Relaxed point defects in Sr6Si2O (P21/c)

Each is one defect in a periodic cell, named by the atoms that it adds and removes. Nearby atoms may have rearranged, and its site needn't be the most stable one. Unless it was free, the lattice is the bulk crystal's, which may come from another functional.

One interstitial B atom (BO6Si12Sr36, charge +1, atomic moments summing to 0.4 μB), loosely relaxed in r2SCAN:
55
Lattice="7.2016 7.6321 -0.006 7.2377 0 10.3117 7.1655 -7.6321 -10.3237" pbc="T T T"
Sr 13.572 0.119 -7.898
Sr 11.351 -3.602 -7.761
Si 10.426 -0.503 -7.776
Si 7.329 -4.39 -7.726
Sr 9.473 -6.011 -5.657
Sr 8.63 -2.375 -5.697
Sr 9.421 1.555 -5.654
O 10.75 -3.799 -5.213
Sr 12.154 -1.609 -4.877
Sr 12.913 -5.131 -4.797
Sr 12.844 2.458 -4.667
Sr 10.177 -3.964 -2.713
Si 14.231 -3.217 -2.656
Si 10.953 0.53 -2.675
Si 18.145 0.546 -2.69
Sr 10.088 3.664 -2.652
Si 7.057 -3.29 -2.592
Sr 7.854 -0.205 -2.542
Sr 15.041 -0.142 -2.48
Sr 13.062 -5.347 -0.605
Sr 12.267 -1.395 -0.57
Sr 5.041 -1.394 -0.516
Sr 19.432 -1.403 -0.524
Sr 5.87 2.25 -0.513
Sr 13.028 2.273 -0.534
O 14.365 -7.573 -0.067
O 7.208 -0.017 -0.06
O 14.363 0.05 -0.056
Sr 9.353 1.353 0.442
Sr 16.497 1.458 0.449
Sr 8.54 -2.284 0.453
Sr 15.682 -2.236 0.5
Sr 2.091 1.402 0.533
Sr 8.403 5.395 0.575
Sr 6.66 0.082 2.436
Sr 13.738 0.231 2.468
Sr 11.478 -3.65 2.611
Si 10.636 -0.559 2.558
Si 3.562 -0.477 2.613
Si 7.472 3.093 2.631
Si 14.522 3.335 2.557
Sr 11.45 4.029 2.616
B 6.75 4.907 2.869
Sr 8.765 -2.407 4.623
Sr 9.571 1.571 4.683
Sr 8.718 5.298 4.69
O 10.813 -3.792 5.148
O 10.838 3.807 5.123
Sr 12.162 -1.537 5.598
Sr 12.965 2.438 5.647
Sr 12.161 6.055 5.596
Si 10.941 0.53 7.69
Sr 10.157 3.644 7.661
Si 14.247 4.389 7.72
Sr 7.852 -0.171 7.831

One interstitial B atom (BO6Si12Sr36, charge -1, atomic moments summing to 0.7 μB), loosely relaxed in r2SCAN:
55
Lattice="7.2016 7.6321 -0.006 7.2377 0 10.3117 7.1655 -7.6321 -10.3237" pbc="T T T"
Sr 13.651 0.233 -7.894
Si 7.228 -4.305 -7.804
Si 10.59 -0.49 -7.789
Sr 11.582 -3.69 -7.731
Sr 9.506 -6.056 -5.835
Sr 8.696 -2.393 -5.762
Sr 9.429 1.555 -5.66
O 10.777 -3.756 -5.191
Sr 12.9 -5.249 -4.787
Sr 12.104 -1.574 -4.723
Sr 12.917 2.41 -4.725
Sr 10.104 -4.023 -2.745
Si 14.258 -3.287 -2.654
Si 18.151 0.516 -2.711
Sr 10.192 3.671 -2.667
Si 7.016 -3.281 -2.597
Sr 15.068 -0.181 -2.585
Si 10.941 0.527 -2.629
Sr 7.826 -0.18 -2.521
Sr 13.039 -5.373 -0.587
Sr 12.305 -1.436 -0.557
Sr 19.45 -1.398 -0.593
Sr 13.063 2.225 -0.556
Sr 5.064 -1.364 -0.445
Sr 5.806 2.213 -0.329
O 14.41 0.01 -0.071
O 7.251 -0.041 -0.035
O 21.528 -0.013 -0.046
Sr 8.535 -2.264 0.424
Sr 9.326 1.391 0.432
Sr 16.509 1.43 0.424
Sr 8.482 5.356 0.447
Sr 15.767 -2.233 0.459
Sr 2.128 1.48 0.472
B 4.134 1.118 2.3
Si 3.438 -0.718 2.521
Si 10.675 -0.522 2.549
Sr 6.663 0.16 2.517
Sr 13.759 0.186 2.462
Si 14.556 3.294 2.541
Sr 11.409 -3.631 2.611
Si 7.579 3.233 2.564
Sr 11.396 3.847 2.615
Sr 8.714 -2.419 4.655
Sr 9.507 1.535 4.687
Sr 8.698 5.206 4.652
O 10.82 -3.81 5.139
O 10.856 3.788 5.161
Sr 12.193 -1.572 5.605
Sr 12.182 6.04 5.568
Sr 12.935 2.388 5.675
Sr 10.204 3.633 7.632
Si 10.979 0.504 7.709
Si 14.318 4.301 7.743
Sr 7.891 -0.229 7.805

One interstitial B atom (BO6Si12Sr36, charge -3), loosely relaxed in r2SCAN:
55
Lattice="7.2016 7.6321 -0.006 7.2377 0 10.3117 7.1655 -7.6321 -10.3237" pbc="T T T"
Si 7.281 -4.308 -7.761
Si 10.315 -0.508 -7.754
Sr 13.514 0.104 -7.848
Sr 11.382 -3.646 -7.722
Sr 9.408 -6.041 -5.705
Sr 8.637 -2.377 -5.693
Sr 9.397 1.568 -5.637
O 10.722 -3.823 -5.185
O 3.578 -3.802 -5.145
Sr 12.12 -1.597 -4.876
Sr 12.948 -5.185 -4.818
Sr 12.874 2.407 -4.675
Sr 10.178 -4.002 -2.717
Si 7.05 -3.291 -2.592
Si 14.208 -3.269 -2.641
Sr 15.027 -0.187 -2.563
Si 10.929 0.523 -2.629
Si 18.125 0.516 -2.574
Sr 10.126 3.654 -2.636
Sr 7.831 -0.189 -2.494
Sr 13.039 -5.393 -0.574
Sr 5.058 -1.356 -0.474
Sr 12.277 -1.42 -0.546
Sr 13.053 2.258 -0.527
Sr 19.531 -1.455 -0.398
Sr 5.879 2.305 -0.375
O 14.402 -7.499 -0.131
O 14.355 0.014 -0.064
O 7.231 -0.055 -0.04
Sr 8.542 -2.26 0.447
Sr 16.495 1.434 0.417
Sr 15.731 -2.233 0.453
Sr 2.063 1.449 0.491
Sr 9.357 1.406 0.475
Sr 8.495 5.441 0.589
Si 10.658 -0.592 2.542
Sr 6.672 0.143 2.519
Sr 13.783 0.193 2.471
Si 14.58 3.292 2.539
Sr 11.437 -3.67 2.631
Si 3.594 -0.415 2.552
Si 7.439 3.127 2.577
B 6.696 5.017 2.56
Sr 11.503 4.059 2.677
Sr 8.59 5.346 4.482
Sr 9.548 1.563 4.622
Sr 8.703 -2.405 4.651
O 10.931 3.826 5.151
Sr 12.147 -1.55 5.614
Sr 12.115 6.104 5.638
Sr 12.934 2.417 5.708
Sr 10.142 3.664 7.593
Si 10.992 0.556 7.705
Si 14.307 4.33 7.749
Sr 7.905 -0.204 7.787

One interstitial B atom (BO6Si12Sr36, charge -2, atomic moments summing to 0.4 μB), loosely relaxed in r2SCAN:
55
Lattice="7.2016 7.6321 -0.006 7.2377 0 10.3117 7.1655 -7.6321 -10.3237" pbc="T T T"
Sr 13.694 0.244 -7.887
Si 7.222 -4.269 -7.788
Si 10.609 -0.452 -7.77
Sr 11.601 -3.703 -7.714
Sr 9.532 -6.044 -5.795
Sr 8.706 -2.376 -5.741
Sr 9.414 1.572 -5.628
O 10.781 -3.708 -5.154
Sr 12.888 -5.25 -4.793
Sr 12.101 -1.554 -4.704
Sr 12.918 2.412 -4.724
Sr 10.118 -3.992 -2.726
Si 18.145 0.534 -2.664
Si 7.021 -3.271 -2.602
Si 14.257 -3.263 -2.636
Sr 15.073 -0.167 -2.579
Si 10.925 0.517 -2.61
Sr 10.195 3.664 -2.649
Sr 7.801 -0.175 -2.504
Sr 13.07 -5.358 -0.569
Sr 19.468 -1.39 -0.566
Sr 13.073 2.273 -0.554
Sr 12.307 -1.435 -0.526
Sr 5.014 -1.331 -0.359
Sr 5.847 2.231 -0.318
O 14.402 0.026 -0.06
O 21.515 0.018 -0.051
O 7.247 -0.028 -0.025
Sr 8.524 -2.232 0.447
Sr 9.344 1.406 0.447
Sr 16.505 1.44 0.435
Sr 15.769 -2.207 0.474
Sr 2.191 1.483 0.528
Sr 8.513 5.375 0.483
B 4.151 1.155 2.407
Si 3.407 -0.703 2.535
Sr 6.647 0.185 2.522
Sr 13.757 0.213 2.465
Sr 11.395 -3.623 2.619
Si 10.678 -0.515 2.565
Si 7.602 3.249 2.574
Si 14.555 3.316 2.556
Sr 11.389 3.935 2.624
Sr 8.718 -2.404 4.676
Sr 9.505 1.551 4.702
Sr 8.709 5.23 4.664
O 10.819 -3.813 5.149
O 10.854 3.779 5.203
Sr 12.133 6.089 5.54
Sr 12.189 -1.57 5.614
Sr 12.938 2.419 5.686
Si 10.991 0.512 7.724
Sr 10.198 3.644 7.659
Si 14.326 4.332 7.74
Sr 7.898 -0.199 7.815

One interstitial B atom (BO6Si12Sr36, atomic moments summing to 0.5 μB), loosely relaxed in r2SCAN:
55
Lattice="7.2016 7.6321 -0.006 7.2377 0 10.3117 7.1655 -7.6321 -10.3237" pbc="T T T"
Si 7.259 -4.31 -7.814
Si 10.595 -0.545 -7.822
Sr 13.677 0.214 -7.848
Sr 11.596 -3.688 -7.65
Sr 9.527 -6.029 -5.826
Sr 8.694 -2.384 -5.749
Sr 9.479 1.548 -5.684
O 10.801 -3.746 -5.162
Sr 12.917 -5.23 -4.723
Sr 12.127 -1.561 -4.674
Sr 12.919 2.439 -4.701
Sr 10.091 -3.997 -2.717
Si 18.163 0.533 -2.66
Sr 10.133 3.653 -2.675
Si 7.014 -3.251 -2.579
Si 14.316 -3.272 -2.593
Sr 15.08 -0.161 -2.562
Si 10.949 0.554 -2.629
Sr 7.856 -0.17 -2.517
Sr 12.289 -1.396 -0.552
Sr 13.049 -5.333 -0.529
Sr 19.491 -1.335 -0.55
Sr 13.072 2.259 -0.538
Sr 5.071 -1.357 -0.435
Sr 5.838 2.173 -0.308
O 7.249 -0.015 -0.019
O 14.403 0.028 -0.042
O 21.557 0.015 -0.019
Sr 8.532 -2.246 0.453
Sr 15.713 -2.185 0.467
Sr 9.335 1.401 0.463
Sr 16.508 1.446 0.458
Sr 2.091 1.451 0.481
Sr 8.469 5.349 0.46
B 4.127 1.148 2.282
Si 3.409 -0.685 2.519
Sr 6.647 0.169 2.541
Sr 13.753 0.209 2.494
Sr 11.446 -3.585 2.633
Si 10.678 -0.5 2.571
Si 7.561 3.245 2.576
Si 14.545 3.305 2.56
Sr 11.401 3.887 2.627
Sr 8.705 -2.398 4.648
Sr 9.484 1.553 4.691
Sr 8.7 5.227 4.661
O 10.812 -3.796 5.146
O 10.846 3.805 5.161
Sr 12.176 -1.537 5.643
Sr 12.171 6.069 5.576
Sr 12.964 2.42 5.67
Sr 10.236 3.669 7.595
Si 10.993 0.567 7.745
Sr 7.886 -0.191 7.814
Si 14.249 4.339 7.803
